Relaxed point defects in ZnBaO2 (P3121)

Each is one defect in a periodic cell, named by the atoms that it adds and removes. Nearby atoms may have rearranged, and its site needn't be the most stable one. Unless it was free, the lattice is the bulk crystal's, which may come from another functional.

One O vacancy (Ba18O35Zn18, charge +2), loosely relaxed in r2SCAN:
71
Lattice="8.8196 5.092 0 0 10.184 0 0 0 13.4591" pbc="T T T"
O 3.659 9.657 0.711
O 6.69 4.47 0.87
O 0.815 4.279 0.981
Ba 1.884 6.802 1.109
Ba 7.707 6.919 1.093
Ba 4.976 11.965 1.12
O 7.594 11.703 1.35
O 4.593 6.708 1.439
Zn 5.348 5.125 2.246
Zn 2.668 9.904 2.289
Zn 8.281 10.208 2.303
O 1.529 8.674 3.05
O 4.559 3.588 3.07
O 7.543 8.658 3.118
Ba 1.948 3.425 3.44
Ba 7.749 13.528 3.395
Ba 4.979 8.368 3.491
O 3.691 10.916 3.532
O 0.817 5.756 3.646
O 6.664 5.784 3.626
Zn 1.704 7.218 4.501
Zn 7.653 7.164 4.503
Zn 4.644 12.325 4.48
O 0.54 2.159 5.31
O 3.427 7.264 5.335
O 6.351 12.307 5.339
Ba 2.036 10.184 5.622
Ba 4.986 5.09 5.651
Ba 7.915 10.172 5.663
O 3.425 2.947 5.851
O 0.483 8.039 5.86
O 6.378 7.981 5.865
Zn 1.719 2.96 6.728
Zn 7.596 13.149 6.727
Zn 4.668 8.056 6.751
O 0.837 4.411 7.614
O 6.698 4.41 7.613
O 3.79 9.543 7.559
Ba 1.922 6.84 7.837
Ba 7.797 6.84 7.874
Ba 4.881 11.957 7.851
O 1.612 1.469 8.083
O 4.57 6.589 8.117
O 7.524 11.677 8.115
Zn 2.47 10.16 8.922
Zn 5.384 5.087 8.99
Zn 8.325 10.176 8.986
O 1.662 8.662 9.832
O 4.531 3.606 9.866
O 7.531 8.663 9.864
Ba 1.915 3.301 9.989
Ba 4.871 8.414 10.087
Ba 7.815 13.523 10.07
O 3.778 10.846 10.319
O 0.823 5.694 10.396
O 6.709 5.75 10.389
Zn 1.726 7.164 11.207
Zn 7.584 7.23 11.244
Zn 4.669 12.29 11.198
O 3.423 7.231 12.094
O 6.358 12.412 12.097
O 0.462 2.128 12.2
Ba 2.01 10.168 12.171
Ba 4.979 5.084 12.315
Ba 7.84 10.255 12.319
O 0.512 8.004 12.594
O 6.345 8.075 12.635
O 3.421 2.841 12.665
Zn 1.708 3.212 13.235
Zn 4.598 8.09 13.451
Zn 7.64 13.245 13.452

One O vacancy (Ba18O35Zn18, charge +1, atomic moments summing to 0.5 μB), loosely relaxed in r2SCAN:
71
Lattice="8.8196 5.092 0 0 10.184 0 0 0 13.4591" pbc="T T T"
Zn 4.632 8.098 0.003
O 3.687 9.58 0.823
O 0.824 4.314 0.95
O 6.698 4.457 0.859
Ba 1.91 6.848 1.126
Ba 7.749 6.888 1.119
Ba 4.949 11.923 1.138
O 4.589 6.645 1.398
O 7.59 11.709 1.361
Zn 5.371 5.106 2.249
Zn 2.407 10.196 2.223
Zn 8.295 10.197 2.288
O 4.561 3.584 3.078
O 1.668 8.644 3.091
O 7.459 8.684 3.09
Ba 1.947 3.376 3.421
Ba 4.831 8.42 3.405
Ba 7.834 13.551 3.374
O 6.694 5.759 3.626
O 3.718 10.882 3.566
O 0.811 5.729 3.654
Zn 1.712 7.195 4.503
Zn 7.594 7.219 4.484
Zn 4.651 12.309 4.479
O 0.494 2.183 5.323
O 6.367 12.349 5.328
O 3.426 7.22 5.357
Ba 4.991 5.091 5.628
Ba 2.022 10.195 5.595
Ba 7.897 10.182 5.644
O 3.425 2.941 5.859
O 0.493 8.034 5.871
O 6.363 8.009 5.873
Zn 1.712 2.967 6.725
Zn 4.652 8.056 6.734
Zn 7.601 13.153 6.727
O 0.83 4.422 7.605
O 6.699 4.415 7.609
O 3.773 9.543 7.553
Ba 1.931 6.836 7.837
Ba 4.868 11.955 7.846
Ba 7.795 6.842 7.854
O 1.613 1.483 8.093
O 4.578 6.598 8.128
O 7.508 11.679 8.118
Zn 2.462 10.165 8.931
Zn 5.387 5.088 8.99
Zn 8.329 10.18 8.982
O 1.658 8.661 9.825
O 7.534 8.662 9.849
O 4.537 3.598 9.856
Ba 1.911 3.3 10.026
Ba 4.878 8.426 10.085
Ba 7.823 13.527 10.08
O 3.773 10.847 10.328
O 0.83 5.706 10.386
O 6.707 5.745 10.389
Zn 1.738 7.173 11.205
Zn 7.594 7.221 11.237
Zn 4.675 12.29 11.205
O 0.488 2.129 12.15
O 3.442 7.254 12.08
O 6.374 12.373 12.084
Ba 2.043 10.152 12.246
Ba 4.975 5.088 12.331
Ba 7.887 10.222 12.334
O 0.509 7.997 12.586
O 6.368 8.057 12.626
O 3.438 2.848 12.66
Zn 1.721 3.103 13.323
Zn 7.63 13.217 13.448

One Ba vacancy (Ba17O36Zn18, charge -2), loosely relaxed in r2SCAN:
71
Lattice="8.8196 5.092 0 0 10.184 0 0 0 13.4591" pbc="T T T"
Zn 1.716 2.965 0
Zn 7.624 13.167 0.036
O 0.761 4.41 0.819
O 6.721 4.471 0.842
O 3.74 9.564 0.799
Ba 1.973 6.781 1.103
Ba 7.775 6.907 1.12
Ba 4.875 11.962 1.141
O 1.567 1.492 1.369
O 4.631 6.652 1.389
O 7.524 11.717 1.422
Zn 5.407 5.116 2.25
Zn 2.407 10.201 2.281
Zn 8.358 10.196 2.273
O 1.653 8.587 2.96
O 4.564 3.636 3.103
O 7.415 8.716 3.058
Ba 1.924 3.24 3.425
Ba 4.767 8.508 3.44
O 3.849 10.928 3.427
Ba 7.864 13.543 3.428
O 0.926 5.721 3.576
O 6.756 5.747 3.622
Zn 1.751 7.307 4.482
Zn 7.544 7.266 4.472
Zn 4.613 12.289 4.498
O 6.322 12.316 5.349
O 0.367 2.476 5.392
O 3.445 7.163 5.36
Ba 4.997 5.096 5.603
Ba 8.03 10.186 5.608
O 0.37 7.718 5.817
O 3.446 3.02 5.853
O 6.32 8.055 5.861
Zn 1.75 2.875 6.729
Zn 4.611 8.084 6.713
Zn 7.549 13.108 6.737
O 6.755 4.438 7.587
O 0.929 4.465 7.638
Ba 7.863 6.833 7.782
Ba 1.923 6.948 7.785
O 3.852 9.446 7.784
Ba 4.774 11.86 7.776
O 4.562 6.549 8.105
O 7.421 11.655 8.149
O 1.648 1.599 8.254
Zn 2.408 10.171 8.927
Zn 8.359 10.174 8.937
Zn 5.409 5.072 8.96
O 4.628 3.536 9.818
O 1.569 8.691 9.839
O 7.519 8.652 9.783
Ba 1.97 3.405 10.103
Ba 4.869 8.414 10.064
Ba 7.774 13.465 10.084
O 6.721 5.713 10.371
O 0.76 5.772 10.396
O 3.737 10.807 10.416
Zn 1.716 7.221 11.209
Zn 7.623 7.207 11.171
Zn 4.655 12.269 11.226
O 0.503 2.183 12.046
O 3.439 7.209 12.056
O 6.372 12.359 12.099
Ba 5.015 5.096 12.336
Ba 2 10.188 12.334
Ba 7.885 10.188 12.336
O 3.441 2.974 12.614
O 0.503 8.005 12.62
O 6.37 8.013 12.566
Zn 4.655 8.105 13.441

One Ba vacancy (Ba17O36Zn18, charge -1, atomic moments summing to 0.9 μB), relaxed in r2SCAN:
71
Lattice="8.8196 5.092 0 0 10.184 0 0 0 13.4591" pbc="T T T"
Zn 1.718 2.963 0.004
Zn 7.623 13.164 0.03
O 0.766 4.403 0.833
O 3.734 9.552 0.807
O 6.726 4.463 0.852
Ba 1.969 6.781 1.095
Ba 7.768 6.916 1.119
Ba 4.87 11.967 1.134
O 1.572 1.483 1.375
O 4.631 6.651 1.392
O 7.527 11.715 1.421
Zn 5.406 5.122 2.247
Zn 2.414 10.203 2.28
Zn 8.365 10.204 2.27
O 1.675 8.592 2.978
O 4.583 3.637 3.11
O 7.436 8.732 3.08
Ba 1.926 3.24 3.423
Ba 4.77 8.507 3.42
O 3.846 10.935 3.436
Ba 7.856 13.551 3.405
O 0.93 5.733 3.585
O 6.753 5.757 3.625
Zn 1.742 7.316 4.482
Zn 7.542 7.268 4.472
Zn 4.61 12.297 4.498
O 6.328 12.332 5.339
O 0.355 2.478 5.401
O 3.428 7.174 5.367
Ba 4.997 5.092 5.602
Ba 8.02 10.181 5.603
O 0.362 7.704 5.82
O 3.445 3.012 5.859
O 6.292 8.039 5.852
Zn 1.747 2.869 6.727
Zn 4.598 8.08 6.714
Zn 7.548 13.105 6.735
O 0.916 4.449 7.623
O 6.745 4.417 7.583
Ba 7.862 6.825 7.794
Ba 1.932 6.926 7.81
O 3.836 9.435 7.771
Ba 4.773 11.87 7.793
O 4.575 6.55 8.1
O 7.438 11.649 8.13
O 1.657 1.602 8.25
Zn 2.407 10.174 8.928
Zn 8.361 10.167 8.936
Zn 5.408 5.071 8.964
O 4.629 3.541 9.818
O 1.581 8.696 9.836
O 7.517 8.657 9.782
Ba 1.968 3.408 10.114
Ba 4.867 8.41 10.077
Ba 7.77 13.458 10.089
O 6.731 5.725 10.354
O 0.769 5.787 10.369
O 3.74 10.817 10.402
Zn 1.719 7.225 11.209
Zn 7.624 7.213 11.174
Zn 4.654 12.273 11.227
O 0.498 2.182 12.056
O 3.436 7.208 12.058
O 6.367 12.35 12.102
Ba 5.019 5.093 12.333
Ba 2.003 10.189 12.331
Ba 7.907 10.189 12.332
O 3.437 2.969 12.614
O 0.501 8.002 12.613
O 6.365 8.016 12.563
Zn 4.653 8.1 13.441

One Zn vacancy (Ba18O36Zn17, charge -2), relaxed in r2SCAN:
71
Lattice="8.8196 5.092 0 0 10.184 0 0 0 13.4591" pbc="T T T"
Zn 7.537 13.097 0.032
O 3.962 9.491 0.71
O 0.762 4.56 0.787
O 6.786 4.467 0.868
Ba 1.933 6.921 1.127
Ba 7.886 6.855 1.133
O 1.686 1.672 1.296
O 4.545 6.508 1.306
Ba 4.625 11.862 1.272
O 7.402 11.689 1.436
Zn 5.439 5.092 2.24
Zn 8.295 10.186 2.242
O 7.397 8.683 3.043
O 4.543 3.677 3.174
O 1.686 8.506 3.172
Ba 4.617 8.517 3.21
Ba 1.934 3.251 3.344
Ba 7.886 13.52 3.342
O 6.784 5.719 3.613
O 0.769 5.616 3.698
O 3.951 10.883 3.771
Zn 7.531 7.277 4.448
Zn 1.716 7.098 4.501
Zn 4.714 12.387 4.561
O 0.465 2.148 5.319
O 3.433 7.193 5.391
Ba 2.049 10.152 5.392
O 6.439 12.454 5.374
Ba 5.045 5.141 5.584
Ba 7.831 10.202 5.608
O 3.455 3.03 5.938
O 0.535 7.961 5.938
O 6.377 8.012 5.911
Zn 1.701 2.957 6.703
Zn 4.641 8.089 6.713
Zn 7.643 13.176 6.774
O 0.776 4.426 7.564
O 6.745 4.463 7.603
O 3.723 9.541 7.563
Ba 1.956 6.82 7.848
Ba 7.823 6.86 7.838
Ba 4.828 11.94 7.842
O 1.626 1.541 8.14
O 4.594 6.621 8.145
O 7.456 11.685 8.143
Zn 5.409 5.093 8.972
Zn 2.399 10.184 8.973
Zn 8.316 10.184 8.972
O 4.594 3.563 9.797
O 1.627 8.635 9.791
O 7.45 8.685 9.798
Ba 1.954 3.36 10.09
Ba 4.824 8.43 10.101
Ba 7.824 13.512 10.106
O 6.749 5.719 10.339
O 0.779 5.751 10.38
O 3.717 10.829 10.385
Zn 1.704 7.227 11.233
Zn 7.645 7.194 11.163
Zn 4.64 12.282 11.231
O 0.539 2.22 11.994
O 3.455 7.154 12.005
O 6.378 12.355 12.031
Ba 7.834 10.169 12.337
Ba 5.049 5.049 12.356
O 3.437 2.997 12.555
O 6.44 7.912 12.566
O 0.467 8.031 12.617
Ba 2.041 10.218 12.559
Zn 1.714 3.088 13.433
Zn 4.716 7.983 13.38

One Zn vacancy (Ba18O36Zn17, charge -1, atomic moments summing to 0.9 μB), loosely relaxed in r2SCAN:
71
Lattice="8.8196 5.092 0 0 10.184 0 0 0 13.4591" pbc="T T T"
Zn 7.539 13.105 0.019
O 3.897 9.466 0.732
O 0.769 4.499 0.821
O 6.793 4.467 0.874
Ba 1.955 6.887 1.105
Ba 7.85 6.874 1.139
O 1.706 1.681 1.279
O 4.554 6.522 1.319
Ba 4.653 11.844 1.26
O 7.414 11.678 1.414
Zn 5.434 5.092 2.24
Zn 8.285 10.189 2.24
O 7.422 8.697 3.071
O 4.559 3.655 3.158
O 1.713 8.497 3.191
Ba 4.658 8.525 3.217
Ba 7.847 13.505 3.338
Ba 1.949 3.284 3.36
O 6.785 5.721 3.608
O 0.774 5.692 3.661
O 3.889 10.899 3.753
Zn 1.717 7.102 4.535
Zn 7.537 7.266 4.462
Zn 4.708 12.37 4.555
O 0.474 2.165 5.313
O 3.424 7.209 5.378
O 6.435 12.453 5.359
Ba 2.043 10.179 5.457
Ba 5.053 5.134 5.587
Ba 7.825 10.2 5.612
O 3.452 3.025 5.924
O 0.535 7.961 5.925
O 6.37 8.009 5.908
Zn 1.705 2.969 6.706
Zn 4.643 8.087 6.722
Zn 7.639 13.176 6.763
O 0.775 4.429 7.565
O 6.747 4.457 7.603
O 3.724 9.538 7.566
Ba 7.825 6.86 7.842
Ba 4.832 11.948 7.845
Ba 1.952 6.821 7.872
O 1.632 1.535 8.125
O 4.588 6.611 8.132
O 7.464 11.682 8.124
Zn 5.412 5.094 8.972
Zn 2.401 10.185 8.973
Zn 8.311 10.184 8.971
O 4.588 3.574 9.809
O 1.633 8.643 9.808
O 7.46 8.686 9.814
Ba 1.951 3.362 10.071
Ba 4.825 8.424 10.101
Ba 7.826 13.508 10.097
O 6.753 5.723 10.337
O 0.776 5.749 10.377
O 3.718 10.833 10.383
Zn 1.706 7.215 11.23
Zn 7.64 7.196 11.172
Zn 4.641 12.285 11.223
O 0.536 2.218 12.01
O 3.452 7.155 12.017
O 6.371 12.359 12.031
Ba 7.829 10.172 12.333
Ba 5.053 5.055 12.354
Ba 2.041 10.193 12.5
O 3.428 2.982 12.568
O 6.434 7.912 12.577
O 0.474 8.014 12.621
Zn 1.714 3.087 13.404
Zn 4.71 7.995 13.386

One interstitial O atom (Ba18O37Zn18, charge -2), relaxed in r2SCAN:
73
Lattice="8.8196 5.092 0 0 10.184 0 0 0 13.4591" pbc="T T T"
Zn 4.73 8.087 0.008
O 6.732 4.435 0.854
O 3.848 9.499 0.963
O 0.653 4.171 1.121
Ba 1.902 6.675 1.096
Ba 7.901 6.909 1.119
Ba 4.938 11.877 1.187
O 1.633 1.435 1.422
O 4.548 6.562 1.357
O 7.595 11.717 1.418
Zn 5.423 5.084 2.216
Zn 2.442 10.142 2.258
Zn 8.242 10.175 2.346
O 4.538 3.609 3.086
O 1.696 8.616 3.152
O 7.359 8.715 3.215
Ba 1.909 3.276 3.329
Ba 7.874 13.558 3.336
Ba 4.789 8.35 3.353
O 6.699 5.744 3.643
O 0.79 5.708 3.719
O 3.787 10.815 3.688
Zn 1.701 7.168 4.548
Zn 7.573 7.212 4.522
Zn 4.652 12.328 4.482
O 0.494 2.123 5.334
O 6.398 12.429 5.265
O 3.431 7.214 5.38
Ba 4.998 5.093 5.623
Ba 2.064 10.187 5.623
Ba 7.825 10.188 5.623
O 3.433 2.966 5.865
O 0.492 8.066 5.91
O 6.395 7.941 5.977
Zn 1.704 3.017 6.701
Zn 7.573 13.16 6.726
Zn 4.652 8.039 6.764
O 0.788 4.473 7.53
O 6.695 4.438 7.607
O 3.79 9.555 7.552
Ba 7.87 6.812 7.905
Ba 1.907 6.911 7.915
Ba 4.791 12.021 7.89
O 7.359 11.648 8.024
O 1.69 1.562 8.086
O 4.537 6.575 8.156
Zn 8.239 10.191 8.9
Zn 5.419 5.101 9.033
Zn 2.444 10.225 8.977
O 7.592 8.647 9.824
O 1.636 8.749 9.814
O 4.541 3.62 9.882
O 0.648 6.01 10.125
Ba 4.935 8.49 10.059
Ba 7.907 13.465 10.122
Ba 1.899 3.51 10.151
O 3.849 10.865 10.278
O 6.728 5.747 10.396
Zn 4.728 12.279 11.231
Zn 7.632 7.195 11.265
Zn 1.819 6.925 11.392
O 3.552 7.567 11.983
O 6.471 12.297 12.049
O 0.555 2.174 12.06
Ba 2.138 10.182 12.347
O 2.101 5.092 12.353
Ba 4.8 5.084 12.354
Ba 8.109 10.183 12.352
O 0.556 8.001 12.644
O 6.47 8.08 12.648
O 3.554 2.612 12.72
Zn 1.821 3.241 13.319
Zn 7.635 13.173 13.441

One interstitial O atom (Ba18O37Zn18, charge -1, atomic moments summing to 0.9 μB), relaxed in r2SCAN:
73
Lattice="8.8196 5.092 0 0 10.184 0 0 0 13.4591" pbc="T T T"
Zn 4.719 8.078 0.026
O 6.729 4.445 0.854
O 3.823 9.506 0.932
O 0.694 4.221 1.077
Ba 1.904 6.74 1.114
Ba 7.897 6.891 1.126
Ba 4.919 11.898 1.172
O 1.683 1.499 1.386
O 4.544 6.569 1.372
O 7.576 11.71 1.406
Zn 5.417 5.091 2.229
Zn 2.451 10.175 2.252
Zn 8.251 10.185 2.328
O 4.557 3.6 3.095
O 1.663 8.659 3.132
O 7.413 8.698 3.175
Ba 1.924 3.3 3.358
Ba 4.818 8.377 3.362
Ba 7.843 13.548 3.358
O 6.701 5.747 3.645
O 0.8 5.729 3.681
O 3.782 10.825 3.672
Zn 1.706 7.193 4.521
Zn 7.584 7.209 4.516
Zn 4.657 12.32 4.489
O 0.495 2.134 5.343
O 6.39 12.391 5.3
O 3.433 7.228 5.361
Ba 4.99 5.091 5.626
Ba 2.059 10.185 5.62
Ba 7.862 10.186 5.622
O 3.431 2.95 5.878
O 0.494 8.045 5.902
O 6.392 7.976 5.942
Zn 1.707 2.99 6.724
Zn 4.658 8.047 6.748
Zn 7.581 13.158 6.73
O 6.702 4.434 7.608
O 0.8 4.452 7.564
O 3.782 9.538 7.569
Ba 7.842 6.822 7.885
Ba 1.926 6.886 7.886
Ba 4.816 11.994 7.88
O 1.663 1.52 8.107
O 4.56 6.58 8.142
O 7.409 11.664 8.066
Zn 8.251 10.182 8.914
Zn 5.418 5.096 9.024
Zn 2.452 10.189 8.984
O 7.581 8.655 9.838
O 4.541 3.612 9.87
O 1.685 8.684 9.856
Ba 1.903 3.447 10.132
Ba 4.919 8.468 10.069
Ba 7.9 13.48 10.118
O 0.694 5.965 10.166
O 3.826 10.857 10.308
O 6.726 5.74 10.402
Zn 4.716 12.287 11.218
Zn 1.813 6.99 11.339
Zn 7.631 7.192 11.262
O 3.527 7.485 12.011
O 0.542 2.182 12.084
O 6.442 12.322 12.059
O 2.029 5.094 12.349
Ba 2.118 10.184 12.349
Ba 4.844 5.088 12.353
Ba 8.057 10.187 12.351
O 0.542 7.998 12.622
O 6.442 8.057 12.644
O 3.524 2.696 12.691
Zn 1.811 3.187 13.372
Zn 7.633 13.179 13.448

One interstitial Ba atom (Ba19O36Zn18, charge +2), loosely relaxed in r2SCAN:
73
Lattice="8.8196 5.092 0 0 10.184 0 0 0 13.4591" pbc="T T T"
Zn 4.784 8.03 0.042
Zn 7.572 12.908 0.194
O 6.826 4.451 0.789
O 0.842 4.305 0.941
O 3.978 9.476 1.029
O 1.446 1.208 1.083
Ba 2.076 6.766 1.262
Ba 4.89 11.963 1.263
O 4.721 6.588 1.38
Ba 7.707 7.132 1.368
O 7.43 11.607 1.58
Zn 5.494 5.072 2.247
Zn 2.415 10.144 2.19
Zn 8.425 10.195 2.355
O 4.569 3.641 3.087
O 1.715 8.636 3.128
O 7.495 8.776 3.264
Ba 1.953 3.251 3.374
Ba 7.901 13.578 3.408
Ba 4.837 8.511 3.459
O 6.758 5.786 3.647
O 3.643 10.968 3.58
O 0.977 5.695 3.664
Zn 1.759 7.199 4.549
Zn 4.673 12.339 4.477
Zn 7.577 7.245 4.591
O 6.397 12.349 5.27
O 0.503 2.17 5.386
O 3.464 7.274 5.402
Ba 4.979 5.113 5.624
Ba 2.047 10.207 5.626
Ba 7.975 10.202 5.623
O 3.46 2.949 5.85
O 0.505 8.045 5.877
O 6.401 8.059 5.975
Zn 1.759 3.03 6.708
Zn 7.573 13.155 6.656
Zn 4.684 8.068 6.779
O 6.762 4.431 7.602
O 0.978 4.532 7.587
O 3.637 9.427 7.676
Ba 7.897 6.834 7.837
Ba 4.826 11.9 7.794
Ba 1.969 6.971 7.883
O 7.476 11.613 7.98
O 1.72 1.584 8.128
O 4.587 6.579 8.161
Zn 8.421 10.21 8.892
Zn 5.494 5.137 9.002
Zn 2.411 10.254 9.06
O 7.457 8.778 9.677
O 4.709 3.621 9.855
Ba 7.714 13.27 9.854
Ba 2.063 3.456 9.998
Ba 4.905 8.446 9.989
O 1.444 9.018 10.187
O 3.987 10.923 10.226
O 0.838 5.918 10.301
O 6.823 5.753 10.472
Zn 7.57 7.48 11.073
Zn 4.8 12.374 11.203
Zn 1.701 7.329 11.311
O 0.552 2.357 11.853
O 3.488 7.385 12.065
O 6.493 12.359 12.083
Ba 4.851 5.107 12.358
Ba 8.526 5.097 12.359
Ba 2.823 10.211 12.353
Ba 8.081 10.205 12.351
O 3.484 2.828 12.631
O 6.474 8.075 12.611
O 0.553 7.832 12.87
Zn 1.7 2.882 13.401

One interstitial Zn atom (Ba18O36Zn19, charge +2), relaxed in r2SCAN:
73
Lattice="8.8196 5.092 0 0 10.184 0 0 0 13.4591" pbc="T T T"
Zn 1.718 2.81 -0.001
O 6.812 4.407 0.868
O 3.721 9.344 0.9
O 1.311 4.484 0.993
Zn 3.328 4.427 1.12
Ba 7.853 6.778 1.121
Ba 1.776 7.128 1.118
Ba 5.011 11.692 1.112
O 4.283 6.194 1.256
O 7.691 11.637 1.34
O 1.603 1.396 1.37
Zn 5.534 5.012 2.243
Zn 2.49 10.18 2.301
Zn 8.446 10.166 2.29
O 4.289 3.577 2.738
O 7.589 8.612 3.022
O 1.671 8.7 3.21
Ba 4.841 8.294 3.359
Ba 7.895 13.528 3.402
Ba 1.761 3.196 3.511
O 6.638 5.743 3.631
O 3.876 10.77 3.607
O 0.809 5.714 3.726
Zn 4.612 12.32 4.419
Zn 1.731 7.162 4.547
Zn 7.577 7.2 4.499
O 6.323 12.493 5.24
O 0.429 2.001 5.421
O 3.439 7.292 5.391
Ba 4.943 5.109 5.647
Ba 7.819 10.229 5.64
Ba 2.097 10.118 5.66
O 3.378 2.943 5.772
O 6.35 8.032 5.82
O 0.481 8.01 5.897
Zn 1.69 2.952 6.721
Zn 7.582 13.188 6.714
Zn 4.685 8.099 6.762
O 0.796 4.425 7.558
O 6.652 4.424 7.57
O 3.846 9.582 7.654
Ba 1.947 6.829 7.849
Ba 7.817 6.848 7.849
Ba 4.821 12.039 7.841
O 7.431 11.655 8.046
O 1.68 1.549 8.129
O 4.602 6.623 8.143
Zn 8.299 10.189 8.935
Zn 5.434 5.115 8.981
Zn 2.446 10.216 8.985
O 1.65 8.686 9.796
O 4.595 3.643 9.918
O 7.522 8.71 9.877
Ba 7.841 13.438 10.038
Ba 1.94 3.376 10.057
Ba 4.887 8.536 10.058
O 6.882 5.726 10.284
O 0.801 5.766 10.31
O 3.667 10.96 10.466
Zn 1.762 7.188 11.151
Zn 7.628 7.229 11.198
Zn 4.689 12.357 11.259
O 3.476 7.261 11.977
O 0.534 2.223 12.07
O 6.381 12.213 12.097
Ba 5.179 5.175 12.189
Ba 1.986 10.119 12.299
Ba 8.053 10.148 12.336
O 0.455 8.002 12.483
O 6.398 7.925 12.673
O 3.578 3.184 12.962
Zn 4.628 7.971 13.402
Zn 7.59 13.123 13.402

One interstitial Zn atom (Ba18O36Zn19, charge +1, atomic moments summing to 0.5 μB), loosely relaxed in r2SCAN:
73
Lattice="8.8196 5.092 0 0 10.184 0 0 0 13.4591" pbc="T T T"
Zn 1.721 2.827 0.008
O 6.816 4.433 0.852
O 3.702 9.366 0.891
O 1.245 4.489 0.993
Zn 3.322 4.435 1.118
Ba 7.839 6.806 1.114
Ba 1.767 7.133 1.113
Ba 5.029 11.683 1.118
O 4.317 6.257 1.247
O 7.69 11.667 1.345
O 1.584 1.41 1.387
Zn 5.52 5.017 2.232
Zn 2.479 10.184 2.303
Zn 8.418 10.16 2.278
O 4.326 3.547 2.775
O 7.57 8.606 3.051
O 1.677 8.686 3.218
Ba 4.843 8.304 3.37
Ba 7.885 13.529 3.401
Ba 1.762 3.207 3.521
O 6.633 5.728 3.64
O 3.866 10.763 3.62
O 0.771 5.712 3.74
Zn 4.633 12.331 4.403
Zn 1.724 7.152 4.547
Zn 7.58 7.181 4.503
O 6.336 12.478 5.266
O 0.435 2.005 5.43
O 3.433 7.286 5.398
Ba 4.932 5.105 5.637
Ba 7.798 10.215 5.636
Ba 2.098 10.136 5.653
O 3.391 2.937 5.78
O 6.355 8.008 5.838
O 0.492 8.022 5.909
Zn 1.698 2.957 6.719
Zn 7.586 13.188 6.718
Zn 4.684 8.087 6.767
O 0.797 4.431 7.549
O 6.646 4.426 7.568
O 3.844 9.579 7.642
Ba 1.953 6.817 7.848
Ba 4.823 12.031 7.847
Ba 7.831 6.832 7.852
O 1.683 1.554 8.132
O 7.437 11.66 8.053
O 4.595 6.622 8.152
Zn 8.303 10.185 8.933
Zn 5.424 5.108 8.983
Zn 2.449 10.213 8.98
O 1.647 8.679 9.781
O 4.592 3.63 9.914
O 7.539 8.692 9.858
Ba 7.834 13.446 10.047
Ba 1.942 3.378 10.062
Ba 4.908 8.543 10.067
O 6.875 5.72 10.273
O 0.8 5.768 10.306
O 3.681 10.941 10.441
Zn 1.773 7.187 11.149
Zn 7.641 7.216 11.192
Zn 4.669 12.348 11.287
O 3.49 7.28 11.967
O 0.55 2.215 12.059
O 6.397 12.221 12.085
Ba 5.173 5.177 12.182
Ba 1.991 10.127 12.297
Ba 8.04 10.147 12.335
O 0.465 8.004 12.473
O 6.404 7.937 12.638
O 3.588 3.132 12.918
Zn 4.641 7.976 13.422
Zn 7.594 13.137 13.398

O in place of one Ba atom (Ba17O37Zn18, charge -2), loosely relaxed in r2SCAN:
72
Lattice="8.8196 5.092 0 0 10.184 0 0 0 13.4591" pbc="T T T"
Zn 1.703 2.947 0.002
Zn 7.61 13.151 0.036
O 0.723 4.364 0.836
O 3.711 9.527 0.802
O 6.73 4.452 0.858
Ba 1.932 6.714 1.095
Ba 7.764 6.894 1.137
Ba 4.863 11.934 1.092
O 4.571 6.553 1.341
O 1.583 1.474 1.388
O 7.492 11.693 1.414
Zn 2.299 10.089 2.189
Zn 5.4 5.079 2.26
Zn 8.313 10.18 2.283
O 4.555 3.556 3.049
O 1.656 8.505 2.957
O 7.375 8.702 3.062
Ba 1.905 3.258 3.447
Ba 4.74 8.418 3.405
O 3.736 10.923 3.39
Ba 7.879 13.536 3.42
O 0.87 5.7 3.589
O 6.745 5.753 3.6
Zn 1.743 7.248 4.508
Zn 7.543 7.263 4.477
Zn 4.645 12.459 4.595
O 4.073 10.51 4.842
O 0.363 2.482 5.392
O 3.448 7.115 5.36
O 6.389 12.52 5.352
Ba 7.931 10.207 5.618
Ba 5.099 5.158 5.683
O 3.421 3.203 5.862
O 0.403 7.668 5.868
O 6.319 7.983 5.887
Zn 1.741 2.915 6.725
Zn 4.58 8.137 6.661
Zn 7.596 13.137 6.793
O 0.852 4.447 7.647
O 6.839 4.464 7.678
Ba 4.716 11.826 7.703
Ba 1.945 6.893 7.802
Ba 7.878 6.864 7.816
O 3.837 9.402 7.834
O 4.58 6.536 8.109
O 1.692 1.614 8.239
O 7.348 11.625 8.152
Zn 2.385 10.161 8.931
Zn 5.411 5.065 8.986
Zn 8.31 10.168 8.953
O 4.611 3.506 9.792
O 7.511 8.642 9.838
O 1.536 8.691 9.847
Ba 1.951 3.401 10.101
Ba 4.87 8.389 10.07
Ba 7.745 13.435 10.082
O 6.695 5.688 10.424
O 0.736 5.767 10.396
O 3.721 10.782 10.422
Zn 1.698 7.212 11.203
Zn 7.592 7.183 11.212
Zn 4.644 12.256 11.197
O 0.49 2.157 12.058
O 3.419 7.188 12.051
O 6.337 12.339 12.12
Ba 1.98 10.17 12.298
Ba 7.854 10.168 12.337
Ba 5.001 5.064 12.359
O 3.418 2.952 12.603
O 0.492 7.978 12.631
O 6.358 8.004 12.611
Zn 4.626 8.057 13.446
